Relaxed structures: Cmcm NiB(010) on Fm-3m Au(100)

1 cell of NiB(010) on 1 of Au(100), with [001] along [011]; the film is strained by +0.0% and −1.8% in the plane and +0.8% along its normal. The learned potential PET-MAD placed the film on the substrate, for up to three pairs of terminations. DFT then relaxed up to 6 Å on each side of the interface, with the rest of the substrate held and the rest of the film rigid, and the same atoms of each slab alone.

The interface (6 Au, 6 B and 6 Ni atoms), relaxed in r2SCAN+rVV10:
18
Lattice="2.9074 0 0 0 2.9074 0 0 0 34.56" pbc="T T F"
Au 1.456 1.448 6.589
Au 0.001 2.9 8.626
Au 1.46 1.457 10.694
Au 0.006 0.009 12.74
Au 1.457 1.466 14.793
Au 0 0.016 16.853
Ni 1.453 1.471 18.669
B 2.906 0.018 19.184
B 1.453 0.018 20.18
Ni 2.906 1.472 20.795
Ni 1.452 0.018 22.287
B 2.906 1.472 22.863
B 1.452 1.472 23.881
Ni 2.902 0.018 24.445
Ni 1.45 1.473 25.94
B 2.904 0.022 26.548
B 1.451 0.021 27.592
Ni 2.905 1.477 28.006

The strained slab of Cmcm NiB(010) alone (6 B and 6 Ni atoms), relaxed in r2SCAN+rVV10:
12
Lattice="2.9074 0 0 0 2.9074 0 0 0 22.4" pbc="T T F"
Ni 1.45 1.474 6.56
B 2.904 0.021 6.961
B 1.45 0.021 8.001
Ni 2.904 1.474 8.63
Ni 1.45 0.021 10.114
B 2.904 1.474 10.688
B 1.45 1.474 11.707
Ni 2.9 0.02 12.27
Ni 1.448 1.474 13.765
B 2.903 0.024 14.373
B 1.449 0.022 15.417
Ni 2.903 1.479 15.831
